Relaxed structures from a DFT study of Sn on Ge's site at the 90° Shockley partial in Ge (Fd-3m)

They can include metastable forms and reference structures, such as a clean host or a free molecule. Learned potentials proposed many of the starting structures, and made any amorphous part.

The defect in the dipole's cell (Ge575Sn, charge +2), relaxed in r2SCAN:
576
Lattice="19.6782 -19.7375 0.0104 21.9969 19.7375 -0.0297 0 0 16.0607" pbc="T T T"
Ge 20.505 -16.853 0.014
Ge 22.79 -16.018 0.014
Ge 15.73 -13.56 0.01
Ge 22.691 -13.556 0.009
Ge 18.049 -12.736 0.012
Ge 24.973 -12.693 0.006
Ge 18.018 -10.265 0.008
Ge 24.945 -10.247 0.003
Ge 20.34 -9.45 0.005
Ge 20.372 -6.983 0.007
Ge 27.268 -6.991 -0.006
Ge 15.73 -6.156 0.001
Ge 22.695 -6.163 0.002
Ge 29.577 -6.191 0.015
Ge 8.616 -6.139 0.008
Ge 8.531 -3.664 -0.001
Ge 15.833 -3.686 0.003
Ge 22.803 -3.698 0.004
Ge 29.611 -3.745 0.025
Ge 3.836 -2.877 0.021
Ge 18.205 -2.878 0.001
Ge 25.133 -2.878 -0.007
Ge 18.523 -0.424 0.01
Ge 1.132 0.414 0.029
Ge 20.855 0.416 -0.012
Ge 7.675 2.92 -0.004
Ge 21.154 2.871 0.001
Ge 14.361 3.019 0.017
Ge 30.584 3.585 0.02
Ge 23.499 3.7 -0.003
Ge 16.663 3.763 0.003
Ge 30.648 6.093 0.013
Ge 16.726 6.201 0.007
Ge 23.615 6.165 -0.001
Ge 19.031 7.003 -0.001
Ge 25.955 6.974 -0.001
Ge 25.989 9.445 -0.003
Ge 12.16 9.458 -0.013
Ge 19.054 9.454 0.002
Ge 14.462 10.252 0.023
Ge 21.358 10.277 -0.007
Ge 28.32 10.262 0.008
Ge 21.322 12.738 -0.009
Ge 28.295 12.742 -0.005
Ge 16.724 13.505 -0.015
Ge 23.628 13.562 -0.011
Ge 23.528 16.025 -0.013
Ge 18.904 16.821 -0.019
Ge 3.496 -0.412 0.082
Ge 7.952 0.45 0.073
Ge 14.434 12.686 0.056
Ge 31.924 -2.981 0.153
Ge 13.927 0.641 0.275
Ge 32.488 -0.637 0.686
Ge 11.606 0.649 1.305
Ge 34.806 -0.618 1.725
Ge 11.044 3.001 1.843
Ge 12.199 -6.08 1.943
Ge 12.235 -3.576 1.876
Ge 24.339 0.406 1.936
Ge 8.718 7.068 1.939
Ge 17.044 -16.858 2.019
Ge 19.341 -16.018 2.023
Ge 19.229 -13.556 2.017
Ge 26.123 -13.523 1.999
Ge 14.513 -12.765 2.017
Ge 21.533 -12.733 2.014
Ge 14.511 -10.276 2.009
Ge 21.497 -10.272 2.011
Ge 28.377 -10.246 1.982
Ge 30.693 -9.493 2.002
Ge 9.839 -9.429 2.025
Ge 16.845 -9.45 2.018
Ge 23.801 -9.441 2.011
Ge 30.684 -7.073 2.008
Ge 16.877 -6.972 2.021
Ge 23.829 -6.987 2.01
Ge 9.845 -6.921 2.013
Ge 19.22 -6.165 2.016
Ge 26.138 -6.174 2.002
Ge 5.038 -3.687 2.035
Ge 19.328 -3.696 2.021
Ge 26.227 -3.721 2.005
Ge 35.224 -3.013 2.009
Ge 21.675 -2.874 2.008
Ge 28.537 -2.926 2.04
Ge 7.36 -2.825 2.043
Ge 14.678 -2.815 1.988
Ge 28.78 -0.47 1.956
Ge 21.968 -0.416 1.99
Ge 17.492 0.422 2.04
Ge 39.369 0.412 1.984
Ge 4.267 2.89 2.015
Ge 17.721 2.88 2.016
Ge 24.657 2.861 1.994
Sn 34.144 3.509 1.991
Ge 27.049 3.646 1.988
Ge 20.041 3.702 2.01
Ge 6.514 3.77 1.981
Ge 13.275 3.896 1.998
Ge 27.13 6.129 1.996
Ge 20.151 6.162 2.008
Ge 34.153 6.17 1.99
Ge 13.301 6.302 2.012
Ge 29.49 6.926 2.036
Ge 15.612 7.032 2.014
Ge 22.471 6.991 2.005
Ge 29.51 9.431 2.014
Ge 15.614 9.461 2.026
Ge 22.507 9.456 2.005
Ge 17.909 10.276 2.008
Ge 24.828 10.278 2.002
Ge 17.869 12.723 2.006
Ge 24.802 12.747 2.001
Ge 20.161 13.548 2
Ge 27.122 13.58 2.003
Ge 20.057 16.001 1.991
Ge 22.338 16.845 1.992
Ge 22.019 19.31 2
Ge 32.974 -6.28 2.1
Ge 15.178 -0.384 2.087
Ge 4.673 0.435 2.087
Ge 31.572 2.718 2.112
Ge 32.957 -3.855 2.161
Ge 7.085 -0.354 2.197
Ge 31.063 0.315 2.412
Ge 11.743 -0.356 3.607
Ge 35.787 0.329 3.847
Ge 11.132 -2.764 3.911
Ge 38.191 -0.452 3.941
Ge 27.657 0.378 3.94
Ge 9.892 3.854 3.864
Ge 9.873 6.278 3.924
Ge 20.513 -16.849 4.031
Ge 22.795 -16.011 4.031
Ge 15.723 -13.578 4.02
Ge 22.687 -13.556 4.022
Ge 18.044 -12.749 4.021
Ge 24.977 -12.729 4.016
Ge 11 -10.279 4.039
Ge 18.019 -10.278 4.02
Ge 24.936 -10.281 4.014
Ge 20.339 -9.459 4.018
Ge 27.231 -9.467 3.998
Ge 13.334 -9.422 4.009
Ge 20.374 -6.993 4.018
Ge 27.231 -7.038 4.009
Ge 13.351 -6.919 3.987
Ge 29.543 -6.309 4.012
Ge 22.692 -6.167 4.015
Ge 8.685 -6.052 4.031
Ge 15.712 -6.128 4.027
Ge 29.567 -3.903 4.026
Ge 36.335 -3.772 4.042
Ge 22.799 -3.706 4.014
Ge 15.789 -3.646 4.036
Ge 8.673 -3.531 4.024
Ge 3.807 -2.887 4.032
Ge 18.182 -2.863 4.03
Ge 25.12 -2.886 4.008
Ge 3.478 -0.421 4.036
Ge 25.345 -0.426 3.985
Ge 1.151 0.422 4.011
Ge 20.873 0.414 4.033
Ge 28.139 2.814 4.048
Ge 14.296 2.908 3.982
Ge 21.167 2.872 4.015
Ge 7.624 3.019 4.015
Ge 16.608 3.709 4.018
Ge 23.513 3.696 4.002
Ge 37.84 3.687 4.005
Ge 16.703 6.164 4.021
Ge 23.627 6.167 4.007
Ge 19.013 6.98 4.013
Ge 25.97 6.98 4.002
Ge 32.99 6.958 4.023
Ge 12.163 7.07 4.016
Ge 19.043 9.435 4.012
Ge 12.154 9.49 4.021
Ge 26.008 9.461 4.005
Ge 14.469 10.242 4.041
Ge 21.347 10.266 4.012
Ge 28.344 10.296 4.013
Ge 21.313 12.727 4.009
Ge 28.343 12.794 4.006
Ge 16.723 13.52 4.024
Ge 23.617 13.551 4.006
Ge 23.508 16.012 4
Ge 18.91 16.835 4
Ge 18.502 -0.408 4.088
Ge 14.035 0.446 4.065
Ge 35.552 2.787 4.076
Ge 30.643 6.085 4.077
Ge 14.45 12.665 4.074
Ge 31.799 -3.009 4.183
Ge 30.57 3.576 4.163
Ge 8.05 0.631 4.3
Ge 31.23 -0.659 4.722
Ge 10.361 0.639 5.341
Ge 28.91 -0.648 5.751
Ge 39.36 0.408 5.944
Ge 10.925 2.98 5.871
Ge 17.039 -16.861 6.041
Ge 19.338 -16.027 6.043
Ge 19.22 -13.564 6.034
Ge 26.121 -13.509 6.039
Ge 14.552 -12.739 6.028
Ge 21.526 -12.742 6.031
Ge 14.524 -10.26 6.014
Ge 21.489 -10.281 6.029
Ge 28.383 -10.258 6.001
Ge 23.793 -9.458 6.021
Ge 30.685 -9.464 6.037
Ge 9.834 -9.428 6.044
Ge 16.856 -9.446 6.025
Ge 16.888 -6.975 6.023
Ge 23.813 -7.007 6.025
Ge 30.678 -7.043 6.044
Ge 9.843 -6.927 6.038
Ge 19.228 -6.167 6.024
Ge 26.118 -6.206 6.016
Ge 12.192 -6.087 6.011
Ge 26.179 -3.768 6.02
Ge 5.021 -3.708 6.029
Ge 19.34 -3.703 6.025
Ge 12.222 -3.585 5.986
Ge 28.481 -3.026 6.008
Ge 21.686 -2.875 6.022
Ge 35.17 -2.936 6.032
Ge 7.323 -2.819 6.02
Ge 34.891 -0.47 5.956
Ge 21.984 -0.42 6.035
Ge 24.316 0.42 6.015
Ge 4.271 2.902 6.028
Ge 17.707 2.874 6.029
Ge 24.627 2.876 6.026
Ge 13.235 3.742 5.998
Ge 20.037 3.694 6.019
Ge 26.992 3.687 6.028
Ge 6.525 3.792 6.043
Ge 34.23 6.144 6.012
Ge 13.269 6.188 6.008
Ge 20.149 6.159 6.021
Ge 27.112 6.158 6.022
Ge 8.733 7.046 5.958
Ge 15.577 6.987 6.029
Ge 22.472 6.98 6.016
Ge 15.597 9.428 6.045
Ge 22.507 9.447 6.017
Ge 29.5 9.455 6.03
Ge 17.9 10.243 6.02
Ge 24.828 10.265 6.014
Ge 17.873 12.689 6.016
Ge 24.796 12.734 6.011
Ge 20.156 13.549 6.015
Ge 27.114 13.562 6.012
Ge 20.062 16.01 6.012
Ge 22.346 16.848 6.009
Ge 22.043 19.318 5.984
Ge 32.979 -6.273 6.087
Ge 32.95 -3.851 6.142
Ge 14.633 -2.814 6.068
Ge 6.805 -0.381 6.13
Ge 4.503 0.432 6.069
Ge 17.32 0.428 6.097
Ge 31.991 2.797 6.132
Ge 34.321 3.663 6.052
Ge 29.466 6.965 6.052
Ge 14.895 -0.346 6.204
Ge 32.615 0.383 6.428
Ge 10.23 -0.388 7.62
Ge 10.855 -2.8 7.917
Ge 27.946 0.344 7.851
Ge 36.039 0.378 7.923
Ge 9.895 3.841 7.912
Ge 20.514 -16.852 8.05
Ge 22.796 -16.017 8.047
Ge 15.732 -13.564 8.042
Ge 22.693 -13.555 8.039
Ge 18.05 -12.737 8.043
Ge 24.974 -12.693 8.037
Ge 11.007 -10.293 8.046
Ge 18.017 -10.267 8.039
Ge 24.946 -10.247 8.033
Ge 13.343 -9.452 8.024
Ge 20.339 -9.45 8.036
Ge 27.249 -9.433 8.009
Ge 13.376 -6.964 8.001
Ge 20.371 -6.984 8.038
Ge 27.268 -6.991 8.025
Ge 15.729 -6.159 8.032
Ge 22.695 -6.163 8.033
Ge 29.576 -6.193 8.046
Ge 8.615 -6.137 8.042
Ge 36.324 -3.802 8.013
Ge 8.531 -3.662 8.031
Ge 15.833 -3.688 8.034
Ge 22.804 -3.698 8.035
Ge 18.204 -2.879 8.032
Ge 25.135 -2.877 8.025
Ge 18.521 -0.425 8.041
Ge 25.521 -0.431 7.958
Ge 38.343 -0.436 7.983
Ge 20.853 0.416 8.02
Ge 28.208 2.813 7.985
Ge 35.523 2.817 8.049
Ge 7.677 2.92 8.025
Ge 21.151 2.871 8.034
Ge 14.36 3.019 8.047
Ge 23.495 3.7 8.032
Ge 37.829 3.705 8.025
Ge 16.662 3.763 8.033
Ge 30.652 6.089 8.042
Ge 16.725 6.201 8.037
Ge 23.615 6.164 8.03
Ge 9.866 6.263 7.967
Ge 32.998 6.938 8.017
Ge 12.166 7.035 8.01
Ge 19.031 7.003 8.028
Ge 25.955 6.975 8.031
Ge 25.988 9.446 8.029
Ge 12.16 9.457 8.017
Ge 19.053 9.454 8.032
Ge 21.358 10.277 8.024
Ge 28.32 10.262 8.04
Ge 21.322 12.738 8.023
Ge 28.295 12.741 8.026
Ge 16.725 13.5 8.016
Ge 23.628 13.562 8.02
Ge 23.528 16.026 8.018
Ge 18.898 16.831 8.014
Ge 29.61 -3.747 8.055
Ge 3.836 -2.877 8.052
Ge 3.498 -0.412 8.114
Ge 1.135 0.414 8.062
Ge 7.953 0.451 8.103
Ge 30.622 3.585 8.065
Ge 14.462 10.251 8.053
Ge 14.434 12.685 8.086
Ge 31.92 -2.986 8.182
Ge 13.927 0.642 8.306
Ge 32.485 -0.643 8.711
Ge 11.606 0.65 9.336
Ge 34.796 -0.636 9.752
Ge 12.235 -3.577 9.907
Ge 11.044 3.001 9.873
Ge 19.231 -13.555 10.047
Ge 26.124 -13.523 10.029
Ge 14.502 -12.794 10.047
Ge 21.535 -12.732 10.044
Ge 14.499 -10.296 10.04
Ge 21.499 -10.27 10.041
Ge 28.377 -10.247 10.013
Ge 16.837 -9.463 10.048
Ge 30.692 -9.495 10.032
Ge 23.803 -9.439 10.041
Ge 30.683 -7.075 10.038
Ge 23.832 -6.984 10.04
Ge 9.845 -6.924 10.043
Ge 19.216 -6.17 10.046
Ge 26.142 -6.169 10.032
Ge 12.198 -6.082 9.974
Ge 26.236 -3.713 10.036
Ge 35.222 -3.025 10.038
Ge 21.674 -2.875 10.039
Ge 14.677 -2.816 10.019
Ge 21.968 -0.417 10.021
Ge 28.809 -0.449 9.988
Ge 24.339 0.405 9.966
Ge 39.369 0.417 10.016
Ge 4.273 2.89 10.045
Ge 17.718 2.88 10.046
Ge 24.66 2.861 10.024
Ge 34.171 3.533 10.028
Ge 27.054 3.646 10.018
Ge 20.036 3.702 10.04
Ge 6.519 3.77 10.011
Ge 13.274 3.896 10.028
Ge 27.132 6.129 10.027
Ge 34.158 6.056 10.021
Ge 20.15 6.163 10.038
Ge 13.301 6.302 10.042
Ge 15.612 7.031 10.045
Ge 22.469 6.991 10.035
Ge 8.719 7.068 9.969
Ge 29.511 9.428 10.044
Ge 22.506 9.456 10.035
Ge 17.91 10.274 10.039
Ge 24.826 10.279 10.033
Ge 17.87 12.72 10.037
Ge 24.801 12.748 10.031
Ge 20.159 13.552 10.031
Ge 27.121 13.58 10.033
Ge 20.053 16.007 10.021
Ge 22.336 16.845 10.022
Ge 22.018 19.311 10.031
Ge 17.047 -16.853 10.051
Ge 19.344 -16.016 10.053
Ge 9.84 -9.434 10.055
Ge 16.872 -6.981 10.052
Ge 32.972 -6.283 10.131
Ge 5.039 -3.687 10.065
Ge 19.326 -3.699 10.052
Ge 28.548 -2.912 10.071
Ge 7.359 -2.822 10.074
Ge 15.177 -0.384 10.117
Ge 4.675 0.436 10.118
Ge 17.49 0.421 10.07
Ge 31.711 2.763 10.142
Ge 29.494 6.922 10.066
Ge 15.614 9.461 10.057
Ge 32.953 -3.859 10.191
Ge 7.087 -0.352 10.227
Ge 31.103 0.353 10.446
Ge 11.742 -0.356 11.637
Ge 11.131 -2.763 11.94
Ge 35.759 0.35 11.853
Ge 9.893 3.854 11.895
Ge 15.724 -13.582 12.049
Ge 24.978 -12.727 12.047
Ge 24.937 -10.28 12.045
Ge 20.339 -9.459 12.048
Ge 27.232 -9.466 12.028
Ge 13.333 -9.427 12.038
Ge 20.374 -6.994 12.048
Ge 27.233 -7.036 12.039
Ge 13.35 -6.922 12.016
Ge 29.544 -6.307 12.042
Ge 22.693 -6.166 12.045
Ge 22.801 -3.705 12.043
Ge 25.122 -2.884 12.037
Ge 25.351 -0.425 12.013
Ge 38.175 -0.439 11.965
Ge 1.155 0.423 12.039
Ge 27.665 0.381 11.966
Ge 35.485 2.824 11.993
Ge 14.295 2.908 12.013
Ge 21.164 2.872 12.042
Ge 7.625 3.02 12.046
Ge 16.606 3.709 12.049
Ge 23.51 3.697 12.028
Ge 37.812 3.684 12.017
Ge 23.627 6.167 12.036
Ge 9.873 6.278 11.954
Ge 32.998 6.927 12.041
Ge 19.012 6.98 12.044
Ge 25.97 6.98 12.03
Ge 12.163 7.07 12.046
Ge 19.043 9.435 12.043
Ge 26.007 9.462 12.034
Ge 21.347 10.266 12.042
Ge 28.344 10.296 12.042
Ge 21.313 12.727 12.038
Ge 28.343 12.794 12.035
Ge 23.616 13.552 12.036
Ge 23.508 16.012 12.029
Ge 18.903 16.844 12.028
Ge 20.522 -16.849 12.055
Ge 22.801 -16.009 12.059
Ge 22.688 -13.555 12.053
Ge 18.045 -12.75 12.052
Ge 11.006 -10.3 12.057
Ge 18.017 -10.28 12.05
Ge 15.711 -6.13 12.056
Ge 8.684 -6.049 12.058
Ge 29.57 -3.901 12.056
Ge 36.335 -3.779 12.069
Ge 15.788 -3.648 12.065
Ge 8.672 -3.529 12.053
Ge 3.808 -2.887 12.061
Ge 18.18 -2.864 12.059
Ge 3.48 -0.421 12.066
Ge 18.5 -0.409 12.117
Ge 14.035 0.446 12.096
Ge 20.871 0.414 12.062
Ge 28.164 2.814 12.065
Ge 30.645 6.082 12.11
Ge 16.702 6.164 12.052
Ge 12.154 9.489 12.052
Ge 14.469 10.242 12.072
Ge 14.449 12.665 12.105
Ge 16.724 13.515 12.053
Ge 31.8 -3.005 12.212
Ge 30.609 3.576 12.178
Ge 8.05 0.631 12.331
Ge 31.237 -0.652 12.751
Ge 10.361 0.639 13.372
Ge 28.914 -0.645 13.778
Ge 10.925 2.98 13.903
Ge 14.524 -10.259 14.043
Ge 28.383 -10.258 14.031
Ge 26.12 -6.205 14.046
Ge 12.192 -6.087 14.039
Ge 12.222 -3.585 14.015
Ge 28.484 -3.023 14.037
Ge 34.889 -0.472 13.97
Ge 24.316 0.421 14.041
Ge 39.36 0.408 13.967
Ge 24.627 2.876 14.047
Ge 13.235 3.741 14.03
Ge 20.037 3.694 14.048
Ge 26.993 3.687 14.04
Ge 34.321 3.664 14.025
Ge 34.23 6.145 14.044
Ge 13.269 6.187 14.039
Ge 27.112 6.158 14.049
Ge 8.733 7.046 13.988
Ge 22.472 6.98 14.045
Ge 22.507 9.446 14.047
Ge 24.828 10.265 14.044
Ge 17.873 12.689 14.048
Ge 24.796 12.734 14.04
Ge 20.156 13.549 14.043
Ge 27.114 13.562 14.041
Ge 20.062 16.009 14.036
Ge 22.346 16.848 14.037
Ge 22.043 19.318 14.009
Ge 17.04 -16.861 14.05
Ge 19.338 -16.027 14.058
Ge 19.22 -13.563 14.063
Ge 26.121 -13.508 14.069
Ge 14.552 -12.739 14.055
Ge 21.526 -12.741 14.062
Ge 21.489 -10.28 14.059
Ge 23.793 -9.457 14.051
Ge 30.685 -9.464 14.067
Ge 9.834 -9.427 14.058
Ge 16.856 -9.446 14.055
Ge 16.888 -6.975 14.053
Ge 23.814 -7.006 14.055
Ge 30.678 -7.043 14.074
Ge 9.843 -6.926 14.06
Ge 32.978 -6.272 14.118
Ge 19.228 -6.167 14.054
Ge 26.181 -3.767 14.05
Ge 5.021 -3.708 14.059
Ge 19.34 -3.703 14.054
Ge 21.686 -2.875 14.051
Ge 35.169 -2.936 14.052
Ge 7.324 -2.819 14.05
Ge 14.633 -2.814 14.097
Ge 21.984 -0.42 14.063
Ge 4.503 0.432 14.099
Ge 17.319 0.428 14.126
Ge 4.271 2.902 14.059
Ge 17.707 2.874 14.059
Ge 6.525 3.792 14.074
Ge 20.149 6.159 14.051
Ge 15.577 6.987 14.06
Ge 29.466 6.965 14.081
Ge 15.597 9.428 14.076
Ge 29.5 9.455 14.058
Ge 17.9 10.243 14.051
Ge 32.949 -3.85 14.172
Ge 6.805 -0.381 14.16
Ge 14.895 -0.346 14.234
Ge 31.992 2.799 14.169
Ge 32.617 0.386 14.465
Ge 10.23 -0.389 15.651
Ge 10.856 -2.801 15.947
Ge 27.939 0.342 15.878
Ge 36.059 0.346 15.928
Ge 9.893 3.841 15.943
Ge 27.249 -9.432 16.039
Ge 13.377 -6.96 16.03
Ge 36.323 -3.794 16.041
Ge 38.359 -0.451 16.008
Ge 25.517 -0.432 15.986
Ge 28.184 2.813 16.002
Ge 35.59 2.778 15.964
Ge 37.858 3.708 16.036
Ge 9.866 6.263 15.998
Ge 12.166 7.036 16.041
Ge 32.989 6.971 16.033
Ge 11 -10.271 16.064
Ge 13.344 -9.447 16.052
